Relaxed structures from a DFT study of these cases:
- bis(acetylacetonato)dioxomolybdenum adsorbed on amorphous Si3N4 with 4.3 NH2 and 4.3 NH per nm²
- the reaction N-H* + MoO2(acac)2 → N-MoO2(acac)* + Hacac (MoO2(acac)2 = bis(acetylacetonato)dioxomolybdenum) on amorphous Si3N4 with 4.3 NH2 and 4.3 NH per nm²
- the reaction N-H* + MoO2(acac)2 → N-MoO(OH)(acac)2* (MoO2(acac)2 = bis(acetylacetonato)dioxomolybdenum) on amorphous Si3N4 with 4.3 NH2 and 4.3 NH per nm²

They can include metastable forms and reference structures, such as a clean host or a free molecule. Learned potentials proposed many of the starting structures, and made any amorphous part.

A slab (C10H70MoN92O6Si62), relaxed in r2SCAN+rVV10 with the first 78 atoms held:
241
Lattice="14.8504 0 0 -0.2059 15.6823 0 0 0 32.5" pbc="T T F"
H 13.02 4.703 6
H 5.492 12.544 6
H 11.577 2.737 6.169
H 2.224 5.796 6.18
H 4.048 10.578 6.169
H 9.546 13.637 6.18
H 4.895 0.087 6.398
H 6.408 2.757 6.418
H 12.217 7.928 6.398
H 13.73 10.598 6.418
H 0.223 4.558 6.589
H 7.545 12.399 6.589
H 4.157 3.87 6.727
H 11.479 11.711 6.727
H 0.017 7.137 6.786
H 7.34 14.978 6.786
Si 12.192 3.86 6.898
Si 4.664 11.701 6.898
H 9.923 7.277 7.009
H 2.395 15.118 7.009
H 13.265 0.943 7.178
H 5.736 8.784 7.178
N 12.342 7.451 7.282
N 4.814 15.292 7.282
H 1.965 1.413 7.474
N 8.97 2.868 7.483
N 0.587 4.529 7.536
Si 2.178 5.07 7.478
H 9.287 9.254 7.474
N 1.441 10.709 7.483
N 7.909 12.37 7.536
Si 9.501 12.911 7.478
N 3.631 4.099 7.553
H 8.647 6.42 7.608
H 5.314 6.986 7.606
N 10.953 11.94 7.553
H 1.118 14.262 7.608
H 12.636 14.827 7.606
Si 7.124 2.7 7.714
N 10.98 4.927 7.706
Si 14.446 10.541 7.714
N 3.452 12.768 7.706
N 5.484 6.014 7.828
N 12.807 13.855 7.828
Si 10.975 6.671 7.867
Si 13.918 7.426 7.882
Si 3.447 14.512 7.867
Si 6.389 15.267 7.882
N 8.33 5.551 8.019
N 0.802 13.392 8.019
N 13.073 3.293 8.276
N 5.545 11.134 8.276
N 2.119 1.667 8.433
Si 9.514 4.366 8.401
N 9.441 9.508 8.433
Si 1.986 12.207 8.401
N 6.909 1.189 8.522
Si 13.011 1.568 8.501
N 14.232 9.03 8.522
Si 5.483 9.41 8.501
Si 4.238 5.205 8.708
Si 11.56 13.046 8.708
Si 14.318 4.451 8.774
Si 6.811 5.541 8.783
N 2.79 6.118 8.84
Si 6.79 12.292 8.774
Si 14.133 13.382 8.783
N 10.112 13.959 8.84
Si 9.845 1.893 8.914
N 6.641 3.792 8.904
Si 2.317 9.734 8.914
N 13.964 11.633 8.904
N 11.346 1.037 8.985
N 3.818 8.878 8.985
N 14.023 6.166 9.137
N 6.495 14.007 9.137
N 10.729 7.092 9.543
N 3.201 14.934 9.543
Si 3.139 1.027 9.628
N 14.387 1.176 9.564
Si 0.965 2.199 9.617
Si 10.46 8.866 9.629
N 6.857 9.012 9.56
Si 8.284 10.033 9.616
N 9.87 3.384 9.785
Si 2.898 7.545 9.839
N 2.33 11.233 9.789
Si 10.225 15.386 9.84
N 9.028 0.707 9.889
N 1.498 8.554 9.893
N 4.625 1.681 9.998
Si 5.541 3.095 10.038
N 0.455 3.799 9.994
N 11.942 9.527 9.998
Si 12.861 10.936 10.037
N 7.77 11.632 9.998
Si 7.383 1.085 10.217
Si 14.7 8.926 10.217
N 4.676 4.533 10.34
N 6.416 6.387 10.314
N 12.001 12.378 10.343
N 13.738 14.237 10.311
N 2.151 1.869 10.807
Si 13.803 6.343 10.823
N 9.466 9.703 10.812
Si 6.274 14.185 10.823
Si 14.512 0.039 10.898
Si 6.975 7.876 10.894
N 6.787 2.482 11.095
Si 11.022 6.258 11.093
N 14.096 10.32 11.104
Si 3.498 14.103 11.1
N 13.676 7.951 11.24
N 6.361 0.111 11.256
N 12.511 5.332 11.282
N 4.984 13.167 11.272
Si 10.182 3.419 11.451
Si 5.717 5.368 11.508
N 3.508 7.372 11.46
Si 2.654 11.261 11.452
Si 13.047 13.216 11.504
N 10.839 15.208 11.463
Si 4.929 1.016 11.616
Si 0.707 4.348 11.62
N 0.395 5.985 11.607
N 8.409 7.319 11.626
Si 12.255 8.854 11.618
Si 8.028 12.178 11.622
N 7.72 13.815 11.594
N 0.9 15.157 11.611
N 9.934 5.099 11.711
N 4.181 10.504 11.826
N 2.43 12.94 11.758
N 11.706 2.664 11.857
N 11.076 7.668 12.136
N 3.549 15.515 12.141
N 2.31 4.331 12.236
N 9.629 12.161 12.248
N 13.69 0.748 12.273
Si 11.938 0.944 12.288
Si 2.691 2.667 12.263
N 6.15 8.589 12.262
Si 4.399 8.785 12.267
Si 10.009 10.493 12.266
Si 12.728 3.984 12.401
N 7.16 4.755 12.37
Si 8.518 5.781 12.404
Si 5.207 11.821 12.393
N 14.494 12.605 12.355
Si 0.995 13.632 12.417
N 9.079 2.647 12.507
Si 7.445 3.073 12.539
H 0.469 6.45 12.506
N 1.554 10.514 12.532
Si -0.087 10.922 12.542
Si 10.429 13.756 12.546
H 7.847 14.309 12.469
N 4.339 2.336 12.585
N 14.398 3.469 12.568
Si 3.098 5.925 12.553
N 11.646 10.152 12.605
N 6.872 11.302 12.584
Si 2.143 0.123 12.836
Si 9.471 7.941 12.84
N 4.753 5.662 12.891
N 12.081 13.492 12.895
Si 14.694 1.895 13.225
Si 7.159 9.715 13.218
H 1.95 9.849 13.19
N 1.618 1.704 13.315
H 9.504 2.111 13.256
N 8.936 9.528 13.327
H 4.801 2.607 13.447
H 12.174 10.525 13.389
H 5.088 5.201 13.724
H 12.422 13.025 13.722
N 11.332 0.911 13.919
N 12.177 4.56 13.946
N 2.178 6.449 13.887
N 9.049 6.594 13.87
N 3.785 8.778 13.892
N 9.491 14.292 13.871
N 1.47 14.484 13.876
N 6.748 2.517 14.033
H 12.302 5.564 14.031
N 14.028 10.394 14.015
N 4.781 12.409 13.958
H 3.86 12.811 14.063
H 2.062 7.409 14.168
H 14.017 9.399 14.217
H 9.47 15.25 14.182
H 6.855 1.533 14.252
H 11.573 0.063 14.422
H 11.748 1.68 14.437
H 1.607 5.802 14.408
H 9.774 6.137 14.407
H 3.935 7.914 14.402
H 4.247 9.519 14.409
H 8.871 13.663 14.352
O 13.927 7.279 14.606
H 2.05 14.105 14.61
H 12.654 4.12 14.726
H 5.017 11.816 14.742
N 14.032 1.877 14.825
H 7.033 3.058 14.839
N 6.51 9.643 14.83
H 14.322 10.885 14.849
H 13.954 0.949 15.224
H 6.368 8.693 15.154
H 10.289 10.286 15.424
H 1.877 10.733 15.437
H 14.576 2.446 15.466
H 7.106 10.112 15.502
H 11.819 11.066 15.949
H 10.551 4.672 16.044
H 9.792 7.987 16.207
O 0.818 8.544 16.213
C 11.063 10.323 16.196
Mo 14.23 7.105 16.276
O 0.365 5.733 16.42
C 10.852 7.836 16.363
C 11.697 8.975 16.354
H 3.14 9.955 16.359
O 12.942 8.917 16.522
C 2.169 10.449 16.45
C 11.285 6.561 16.643
H 9.302 5.743 16.732
C 10.337 5.421 16.813
O 12.536 6.223 16.796
C 1.189 9.476 17.02
H 10.579 10.607 17.136
H 2.278 11.328 17.083
H 10.513 4.952 17.783
C 0.767 9.582 18.337
O 14.368 7.592 18.368
H 1.13 10.413 18.923
C -0.025 8.608 18.964
C 14.493 8.726 20.42
H 13.415 8.874 20.519
H 14.733 7.787 20.92
H 0.164 9.549 20.902

A slab (C10H70MoN92O6Si62), relaxed in r2SCAN+rVV10 with the first 78 atoms held:
241
Lattice="14.8504 0 0 -0.2059 15.6823 0 0 0 32.5" pbc="T T F"
H 13.02 4.703 6
H 5.492 12.544 6
H 11.577 2.737 6.169
H 2.224 5.796 6.18
H 4.048 10.578 6.169
H 9.546 13.637 6.18
H 4.895 0.087 6.398
H 6.408 2.757 6.418
H 12.217 7.928 6.398
H 13.73 10.598 6.418
H 0.223 4.558 6.589
H 7.545 12.399 6.589
H 4.157 3.87 6.727
H 11.479 11.711 6.727
H 0.017 7.137 6.786
H 7.34 14.978 6.786
Si 12.192 3.86 6.898
Si 4.664 11.701 6.898
H 9.923 7.277 7.009
H 2.395 15.118 7.009
H 13.265 0.943 7.178
H 5.736 8.784 7.178
N 12.342 7.451 7.282
N 4.814 15.292 7.282
H 1.965 1.413 7.474
N 8.97 2.868 7.483
N 0.587 4.529 7.536
Si 2.178 5.07 7.478
H 9.287 9.254 7.474
N 1.441 10.709 7.483
N 7.909 12.37 7.536
Si 9.501 12.911 7.478
N 3.631 4.099 7.553
H 8.647 6.42 7.608
H 5.314 6.986 7.606
N 10.953 11.94 7.553
H 1.118 14.262 7.608
H 12.636 14.827 7.606
Si 7.124 2.7 7.714
N 10.98 4.927 7.706
Si 14.446 10.541 7.714
N 3.452 12.768 7.706
N 5.484 6.014 7.828
N 12.807 13.855 7.828
Si 10.975 6.671 7.867
Si 13.918 7.426 7.882
Si 3.447 14.512 7.867
Si 6.389 15.267 7.882
N 8.33 5.551 8.019
N 0.802 13.392 8.019
N 13.073 3.293 8.276
N 5.545 11.134 8.276
N 2.119 1.667 8.433
Si 9.514 4.366 8.401
N 9.441 9.508 8.433
Si 1.986 12.207 8.401
N 6.909 1.189 8.522
Si 13.011 1.568 8.501
N 14.232 9.03 8.522
Si 5.483 9.41 8.501
Si 4.238 5.205 8.708
Si 11.56 13.046 8.708
Si 14.318 4.451 8.774
Si 6.811 5.541 8.783
N 2.79 6.118 8.84
Si 6.79 12.292 8.774
Si 14.133 13.382 8.783
N 10.112 13.959 8.84
Si 9.845 1.893 8.914
N 6.641 3.792 8.904
Si 2.317 9.734 8.914
N 13.964 11.633 8.904
N 11.346 1.037 8.985
N 3.818 8.878 8.985
N 14.023 6.166 9.137
N 6.495 14.007 9.137
N 10.729 7.092 9.543
N 3.201 14.934 9.543
Si 3.136 1.026 9.63
N 14.391 1.168 9.555
Si 0.962 2.195 9.616
Si 10.458 8.866 9.637
N 6.856 9.011 9.561
Si 8.28 10.035 9.612
N 9.85 3.391 9.783
Si 2.904 7.546 9.842
N 2.332 11.233 9.781
Si 10.227 15.388 9.838
N 9.029 0.711 9.895
N 1.501 8.548 9.888
N 4.621 1.683 10.001
Si 5.541 3.095 10.039
N 0.452 3.794 9.996
N 11.928 9.547 10.043
Si 12.876 10.939 10.043
N 7.769 11.633 9.998
Si 7.382 1.085 10.215
Si 14.706 8.929 10.218
N 4.678 4.534 10.344
N 6.415 6.392 10.318
N 12.004 12.376 10.35
N 13.746 14.232 10.314
N 2.145 1.864 10.812
Si 13.808 6.342 10.827
N 9.456 9.704 10.808
Si 6.281 14.186 10.826
Si 14.522 0.036 10.9
Si 6.981 7.88 10.904
N 6.79 2.483 11.093
Si 11.035 6.253 11.103
N 14.12 10.329 11.087
Si 3.495 14.093 11.105
N 13.679 7.952 11.242
N 6.359 0.112 11.256
N 12.522 5.322 11.292
N 4.994 13.167 11.29
Si 10.178 3.411 11.437
Si 2.642 11.243 11.439
Si 5.718 5.372 11.51
N 3.526 7.371 11.464
Si 13.055 13.212 11.51
N 10.846 15.214 11.456
Si 4.924 1.01 11.615
Si 0.704 4.341 11.623
N 0.406 5.98 11.594
N 8.418 7.305 11.619
Si 12.26 8.85 11.638
Si 8.036 12.19 11.617
N 7.731 13.825 11.589
N 0.903 15.138 11.62
N 9.957 5.088 11.749
N 11.697 2.646 11.787
N 4.173 10.492 11.81
N 2.43 12.921 11.764
N 11.073 7.667 12.132
N 3.553 15.504 12.148
N 9.641 12.168 12.24
N 13.705 0.765 12.26
Si 11.962 0.946 12.272
Si 2.687 2.656 12.271
N 2.307 4.324 12.252
N 6.176 8.607 12.28
Si 4.422 8.784 12.281
Si 10.018 10.497 12.251
Si 12.73 3.934 12.38
N 7.164 4.753 12.375
Si 8.523 5.777 12.415
Si 5.202 11.784 12.373
N 14.484 12.584 12.372
Si 0.989 13.611 12.431
N 9.085 2.668 12.527
Si 7.441 3.07 12.54
H 0.527 6.469 12.475
N 1.551 10.456 12.488
Si 10.444 13.772 12.54
H 7.9 14.32 12.461
N 4.34 2.333 12.585
N 14.395 3.465 12.575
Si 3.102 5.923 12.554
Si -0.085 10.898 12.556
N 6.873 11.328 12.588
N 11.672 10.161 12.654
Si 2.145 0.102 12.847
Si 9.472 7.944 12.828
N 4.757 5.664 12.902
N 12.093 13.521 12.897
H 9.462 2.001 13.189
H 1.964 9.906 13.232
N 1.63 1.685 13.329
Si 14.709 1.886 13.269
N 8.96 9.527 13.319
Si 7.189 9.753 13.262
H 4.789 2.581 13.46
H 11.773 9.975 13.649
H 5.086 5.168 13.718
H 12.448 13.078 13.731
N 9.462 14.367 13.816
N 11.405 0.968 13.924
N 2.153 6.484 13.855
N 9.031 6.615 13.875
N 3.811 8.806 13.914
N 1.481 14.463 13.879
N 6.748 2.49 14.029
N 12.207 4.214 14.013
N 4.678 12.116 14.008
H 11.26 4.562 14.105
N 14.268 10.326 14.089
H 3.731 12.477 14.058
H 6.858 1.498 14.21
H 2.199 7.434 14.189
H 9.724 15.265 14.207
H 11.53 1.906 14.298
H 14.361 9.336 14.278
H 1.604 5.854 14.416
H 4.034 9.695 14.35
H 11.933 0.34 14.521
H 9.708 6.219 14.515
H 4.148 8.057 14.507
H 13.416 10.651 14.519
H 5.282 12.761 14.504
H 9.112 13.709 14.496
H 12.815 4.811 14.562
O 12.943 7.382 14.601
H 2.032 14.083 14.634
H 7.077 2.994 14.843
N 14.214 1.768 14.91
N 6.701 9.799 14.913
H 5.868 10.347 15.092
H 13.475 2.393 15.203
H 9.4 11.342 15.295
H 6.65 8.91 15.392
H 11.105 11.851 15.502
H 0.139 1.832 15.553
O 11.774 9.482 15.894
H 1.073 10.606 15.93
C 10.271 11.32 15.957
C 10.625 9.89 16.221
H 8.151 6.387 16.311
Mo 12.709 7.449 16.283
O 10.777 7.01 16.48
O 14.403 8.531 16.506
H 1.98 9.325 16.72
O 13.273 5.956 16.85
C 9.722 7.69 16.828
C 9.631 9.06 16.787
C 1.235 10.104 16.892
H 9.987 11.815 16.889
H 8.679 9.513 17.023
C 8.556 6.846 17.218
C -0.057 9.479 17.287
H 1.594 10.813 17.634
H 7.777 7.438 17.695
H 8.882 6.048 17.886
O 12.39 8.281 18.249
C 14.084 9.906 18.4
C 12.923 9.26 18.85
H 14.486 10.722 18.982
H 11.229 10.003 19.88
C 12.251 9.698 20.114
H 12.774 10.516 20.604
H 12.178 8.846 20.793

A slab (C10H70MoN92O6Si62), relaxed in r2SCAN+rVV10 with the first 78 atoms held:
241
Lattice="14.8504 0 0 -0.2059 15.6823 0 0 0 32.5" pbc="T T F"
H 13.02 4.703 6
H 5.492 12.544 6
H 11.577 2.737 6.169
H 2.224 5.796 6.18
H 4.048 10.578 6.169
H 9.546 13.637 6.18
H 4.895 0.087 6.398
H 6.408 2.757 6.418
H 12.217 7.928 6.398
H 13.73 10.598 6.418
H 0.223 4.558 6.589
H 7.545 12.399 6.589
H 4.157 3.87 6.727
H 11.479 11.711 6.727
H 0.017 7.137 6.786
H 7.34 14.978 6.786
Si 12.192 3.86 6.898
Si 4.664 11.701 6.898
H 9.923 7.277 7.009
H 2.395 15.118 7.009
H 13.265 0.943 7.178
H 5.736 8.784 7.178
N 12.342 7.451 7.282
N 4.814 15.292 7.282
H 1.965 1.413 7.474
N 8.97 2.868 7.483
N 0.587 4.529 7.536
Si 2.178 5.07 7.478
H 9.287 9.254 7.474
N 1.441 10.709 7.483
N 7.909 12.37 7.536
Si 9.501 12.911 7.478
N 3.631 4.099 7.553
H 8.647 6.42 7.608
H 5.314 6.986 7.606
N 10.953 11.94 7.553
H 1.118 14.262 7.608
H 12.636 14.827 7.606
Si 7.124 2.7 7.714
N 10.98 4.927 7.706
Si 14.446 10.541 7.714
N 3.452 12.768 7.706
N 5.484 6.014 7.828
N 12.807 13.855 7.828
Si 10.975 6.671 7.867
Si 13.918 7.426 7.882
Si 3.447 14.512 7.867
Si 6.389 15.267 7.882
N 8.33 5.551 8.019
N 0.802 13.392 8.019
N 13.073 3.293 8.276
N 5.545 11.134 8.276
N 2.119 1.667 8.433
Si 9.514 4.366 8.401
N 9.441 9.508 8.433
Si 1.986 12.207 8.401
N 6.909 1.189 8.522
Si 13.011 1.568 8.501
N 14.232 9.03 8.522
Si 5.483 9.41 8.501
Si 4.238 5.205 8.708
Si 11.56 13.046 8.708
Si 14.318 4.451 8.774
Si 6.811 5.541 8.783
N 2.79 6.118 8.84
Si 6.79 12.292 8.774
Si 14.133 13.382 8.783
N 10.112 13.959 8.84
Si 9.845 1.893 8.914
N 6.641 3.792 8.904
Si 2.317 9.734 8.914
N 13.964 11.633 8.904
N 11.346 1.037 8.985
N 3.818 8.878 8.985
N 14.023 6.166 9.137
N 6.495 14.007 9.137
N 10.729 7.092 9.543
N 3.201 14.934 9.543
Si 3.138 1.025 9.627
N 14.388 1.163 9.558
Si 0.96 2.191 9.616
Si 10.456 8.867 9.637
N 6.859 9.004 9.56
Si 8.279 10.033 9.61
N 9.855 3.392 9.787
Si 2.902 7.547 9.836
N 2.334 11.232 9.787
Si 10.223 15.387 9.837
N 9.027 0.709 9.89
N 1.499 8.546 9.884
N 4.621 1.685 10.001
Si 5.544 3.095 10.04
N 0.44 3.786 10.004
N 11.929 9.544 10.04
Si 12.878 10.938 10.044
N 7.769 11.631 9.993
Si 7.381 1.083 10.216
Si 14.706 8.93 10.221
N 4.681 4.536 10.346
N 6.435 6.382 10.322
N 12.002 12.371 10.349
N 13.742 14.222 10.318
N 2.146 1.863 10.807
Si 13.796 6.345 10.819
N 9.454 9.701 10.807
Si 6.265 14.182 10.824
Si 14.512 0.027 10.897
Si 6.998 7.871 10.905
N 6.794 2.485 11.091
Si 11.023 6.256 11.098
N 14.126 10.332 11.088
Si 3.484 14.092 11.105
N 12.51 5.314 11.245
N 13.677 7.954 11.25
N 6.355 0.111 11.253
N 4.974 13.163 11.27
Si 10.175 3.416 11.447
Si 5.728 5.368 11.514
N 3.52 7.368 11.457
Si 2.643 11.245 11.452
Si 13.045 13.204 11.517
N 10.836 15.216 11.458
Si 4.92 1.006 11.614
Si 0.699 4.337 11.627
N 0.383 5.969 11.6
Si 12.25 8.851 11.637
Si 8.029 12.181 11.615
N 7.71 13.814 11.592
N 0.892 15.142 11.626
N 8.428 7.309 11.652
N 11.702 2.659 11.815
N 9.955 5.092 11.763
N 4.176 10.503 11.839
N 2.416 12.925 11.772
N 11.081 7.658 12.147
N 3.542 15.508 12.143
N 2.306 4.328 12.243
Si 10.014 10.498 12.249
N 9.638 12.168 12.224
N 13.685 0.752 12.259
Si 11.935 0.947 12.271
Si 2.692 2.66 12.258
N 6.163 8.59 12.263
Si 4.413 8.791 12.274
Si 12.728 3.963 12.372
N 7.164 4.748 12.391
Si 8.523 5.777 12.444
Si 5.21 11.821 12.398
N 14.471 12.579 12.389
Si 0.976 13.612 12.441
N 9.084 2.651 12.52
Si 7.445 3.062 12.542
Si 3.106 5.922 12.533
H 0.543 6.475 12.464
N 1.547 10.44 12.488
Si 10.427 13.766 12.537
H 7.854 14.296 12.474
N 4.343 2.336 12.581
N 14.394 3.464 12.604
Si -0.087 10.888 12.568
N 6.876 11.302 12.575
N 11.67 10.164 12.653
Si 2.139 0.109 12.846
N 4.756 5.662 12.903
Si 9.483 7.945 12.882
N 12.078 13.524 12.901
Si 14.696 1.868 13.234
H 9.498 2.054 13.226
Si 7.179 9.722 13.219
N 1.626 1.703 13.316
N 8.954 9.544 13.32
H 1.982 9.99 13.286
H 4.788 2.577 13.46
H 11.715 9.919 13.641
H 5.073 5.136 13.705
H 12.396 13.013 13.712
N 2.133 6.488 13.826
N 9.447 14.331 13.821
N 11.34 0.964 13.909
N 9.011 6.614 13.908
N 3.833 8.752 13.919
N 1.46 14.48 13.887
N 6.748 2.476 14.029
N 12.229 4.456 13.954
H 11.472 5.13 13.973
N 4.797 12.401 13.965
N 14.262 10.308 14.101
H 3.87 12.774 14.108
H 6.827 1.478 14.193
H 2.213 7.43 14.179
H 9.54 15.267 14.184
H 11.693 1.798 14.374
H 1.654 5.834 14.422
H 4.123 7.919 14.421
H 14.434 9.346 14.356
H 4.211 9.547 14.426
H 8.99 13.678 14.435
H 11.631 0.164 14.46
H 12.999 4.822 14.5
H 13.425 10.642 14.548
H 9.608 6.235 14.633
H 2.006 14.099 14.646
H 7.101 2.956 14.848
N 6.559 9.634 14.838
H 5.101 11.841 14.75
N 14.113 1.712 14.86
H 13.92 0.745 15.095
O 11.35 8.418 15.146
H 6.329 8.684 15.099
H 14.801 2.046 15.524
H 7.241 9.974 15.508
H 7.338 6.742 16.085
H 10.468 3.575 16.247
H 12.109 2.913 16.473
O 11.15 5.965 16.513
H 0.943 7.203 16.562
C 11.376 3.63 16.843
C 11.927 5.02 16.811
Mo 11.379 8.161 16.83
O 13.282 7.59 17.006
O 9.4 7.94 17.013
C 13.293 5.222 17.131
C 13.897 6.46 17.158
C 7.271 6.986 17.151
H 6.758 7.947 17.235
H 13.908 4.35 17.301
H 1.023 5.648 17.431
C 0.518 6.61 17.374
O 11.582 9.697 17.505
H 6.703 6.229 17.686
C 8.659 7.121 17.682
H 11.135 3.379 17.883
H 0.69 7.171 18.295
C 9.077 6.432 18.806
O 11.274 7.275 18.848
H 8.361 5.796 19.308
C 10.356 6.592 19.375
H 11.566 5.316 20.563
C 10.678 5.939 20.686
H 9.856 5.339 21.07
H 10.934 6.713 21.412

A slab (C10H70MoN92O6Si62), relaxed in r2SCAN+rVV10 with the first 78 atoms held:
241
Lattice="14.8504 0 0 -0.2059 15.6823 0 0 0 32.5" pbc="T T F"
H 13.02 4.703 6
H 5.492 12.544 6
H 11.577 2.737 6.169
H 2.224 5.796 6.18
H 4.048 10.578 6.169
H 9.546 13.637 6.18
H 4.895 0.087 6.398
H 6.408 2.757 6.418
H 12.217 7.928 6.398
H 13.73 10.598 6.418
H 0.223 4.558 6.589
H 7.545 12.399 6.589
H 4.157 3.87 6.727
H 11.479 11.711 6.727
H 0.017 7.137 6.786
H 7.34 14.978 6.786
Si 12.192 3.86 6.898
Si 4.664 11.701 6.898
H 9.923 7.277 7.009
H 2.395 15.118 7.009
H 13.265 0.943 7.178
H 5.736 8.784 7.178
N 12.342 7.451 7.282
N 4.814 15.292 7.282
H 1.965 1.413 7.474
N 8.97 2.868 7.483
N 0.587 4.529 7.536
Si 2.178 5.07 7.478
H 9.287 9.254 7.474
N 1.441 10.709 7.483
N 7.909 12.37 7.536
Si 9.501 12.911 7.478
N 3.631 4.099 7.553
H 8.647 6.42 7.608
H 5.314 6.986 7.606
N 10.953 11.94 7.553
H 1.118 14.262 7.608
H 12.636 14.827 7.606
Si 7.124 2.7 7.714
N 10.98 4.927 7.706
Si 14.446 10.541 7.714
N 3.452 12.768 7.706
N 5.484 6.014 7.828
N 12.807 13.855 7.828
Si 10.975 6.671 7.867
Si 13.918 7.426 7.882
Si 3.447 14.512 7.867
Si 6.389 15.267 7.882
N 8.33 5.551 8.019
N 0.802 13.392 8.019
N 13.073 3.293 8.276
N 5.545 11.134 8.276
N 2.119 1.667 8.433
Si 9.514 4.366 8.401
N 9.441 9.508 8.433
Si 1.986 12.207 8.401
N 6.909 1.189 8.522
Si 13.011 1.568 8.501
N 14.232 9.03 8.522
Si 5.483 9.41 8.501
Si 4.238 5.205 8.708
Si 11.56 13.046 8.708
Si 14.318 4.451 8.774
Si 6.811 5.541 8.783
N 2.79 6.118 8.84
Si 6.79 12.292 8.774
Si 14.133 13.382 8.783
N 10.112 13.959 8.84
Si 9.845 1.893 8.914
N 6.641 3.792 8.904
Si 2.317 9.734 8.914
N 13.964 11.633 8.904
N 11.346 1.037 8.985
N 3.818 8.878 8.985
N 14.023 6.166 9.137
N 6.495 14.007 9.137
N 10.729 7.092 9.543
N 3.201 14.934 9.543
Si 3.137 1.027 9.63
N 14.391 1.174 9.558
Si 0.964 2.199 9.617
Si 10.461 8.867 9.628
N 6.86 9.008 9.557
Si 8.284 10.035 9.617
N 9.851 3.392 9.784
Si 2.9 7.544 9.841
N 2.324 11.232 9.785
Si 10.228 15.388 9.84
N 9.03 0.711 9.897
N 1.499 8.553 9.894
N 4.623 1.682 9.999
Si 5.54 3.095 10.038
N 0.454 3.798 9.997
N 11.943 9.526 9.993
Si 12.861 10.937 10.036
N 7.76 11.63 10.01
Si 7.382 1.085 10.215
Si 14.701 8.923 10.216
N 4.677 4.533 10.342
N 6.42 6.385 10.315
N 12.002 12.379 10.344
N 13.743 14.239 10.311
N 2.148 1.867 10.811
Si 13.807 6.339 10.824
N 9.469 9.707 10.809
Si 6.279 14.183 10.825
Si 14.522 0.041 10.899
Si 6.979 7.875 10.894
N 6.787 2.482 11.095
Si 11.031 6.258 11.099
N 14.091 10.314 11.105
Si 3.505 14.097 11.097
N 13.676 7.947 11.239
N 6.361 0.111 11.254
N 12.517 5.321 11.278
N 4.993 13.161 11.271
Si 10.175 3.415 11.44
Si 2.651 11.255 11.444
Si 5.719 5.368 11.508
N 3.515 7.368 11.46
Si 13.055 13.216 11.503
N 10.847 15.215 11.461
Si 4.929 1.013 11.614
Si 0.706 4.344 11.625
N 0.398 5.981 11.608
N 8.419 7.313 11.619
Si 12.26 8.859 11.615
Si 8.022 12.181 11.637
N 7.719 13.817 11.605
N 0.907 15.15 11.614
N 11.695 2.65 11.797
N 9.957 5.093 11.754
N 4.18 10.498 11.799
N 2.439 12.932 11.756
N 11.079 7.672 12.134
N 3.557 15.507 12.144
N 2.308 4.325 12.247
N 13.703 0.763 12.263
Si 11.961 0.947 12.274
Si 2.689 2.66 12.269
N 6.156 8.591 12.259
Si 4.403 8.786 12.268
Si 10.015 10.505 12.26
N 9.63 12.173 12.255
N 14.501 12.599 12.349
Si 12.732 3.941 12.366
N 7.167 4.754 12.373
Si 8.52 5.784 12.415
Si 5.193 11.799 12.392
Si 1.003 13.623 12.416
N 9.084 2.671 12.529
Si 7.44 3.072 12.541
H 0.482 6.452 12.505
N 1.555 10.504 12.522
Si -0.084 10.917 12.54
Si 10.44 13.769 12.544
H 7.882 14.315 12.476
N 4.34 2.333 12.585
N 14.392 3.464 12.572
Si 3.102 5.924 12.556
N 11.649 10.157 12.599
N 6.864 11.313 12.618
Si 2.15 0.109 12.842
Si 9.473 7.957 12.83
N 4.757 5.657 12.893
N 12.09 13.494 12.892
H 9.456 1.992 13.182
Si 7.161 9.71 13.236
H 1.955 9.844 13.183
N 1.629 1.689 13.327
Si 14.71 1.887 13.268
N 8.943 9.541 13.317
H 12.183 10.539 13.375
H 4.795 2.595 13.453
H 5.093 5.2 13.728
H 12.449 13.076 13.737
N 9.473 14.37 13.827
N 11.409 0.974 13.929
N 2.182 6.463 13.88
N 9.019 6.628 13.875
N 3.781 8.819 13.885
N 1.485 14.467 13.872
N 6.746 2.496 14.029
N 12.199 4.296 13.992
H 11.276 4.72 14
N 14.029 10.391 14.01
N 4.643 12.231 13.98
H 3.871 12.886 13.993
H 6.849 1.506 14.219
H 2.106 7.425 14.168
H 14.028 9.396 14.215
H 9.739 15.269 14.215
H 11.511 1.917 14.297
H 1.634 5.823 14.433
H 3.974 7.998 14.446
H 4.171 9.628 14.363
H 11.947 0.36 14.533
H 12.829 4.928 14.478
H 9.677 6.228 14.528
H 9.132 13.712 14.511
H 5.369 12.55 14.607
H 2.038 14.084 14.625
O 13.999 7.254 14.669
H 7.057 3.009 14.844
N 6.544 9.564 14.841
H 14.317 10.886 14.844
N 14.214 1.776 14.911
H 6.398 8.605 15.129
H 13.463 2.396 15.187
H 10.301 10.199 15.325
H 1.9 10.806 15.336
H 0.142 1.902 15.544
H 7.104 10.029 15.544
H 11.769 11.058 15.899
C 11.035 10.289 16.131
O 0.855 8.657 16.214
H 10.776 4.568 16.323
Mo 14.316 7.184 16.344
H 9.842 7.922 16.258
C 11.716 8.973 16.349
H 3.171 10.152 16.335
C 10.907 7.807 16.409
C 2.174 10.597 16.372
O 12.961 8.959 16.513
O 0.486 5.849 16.556
C 11.386 6.561 16.737
H 9.433 5.658 16.785
O 12.644 6.27 16.905
H 2.23 11.519 16.948
C 10.474 5.4 16.966
C 1.222 9.624 16.984
H 10.49 10.574 17.037
H 10.59 5.058 17.997
C 0.818 9.762 18.303
O 14.439 7.761 18.414
H 1.179 10.615 18.858
C 0.051 8.797 18.973
C 14.609 8.946 20.435
H 13.529 9.032 20.569
H 0.248 9.813 20.871
H 0.073 8.04 20.957
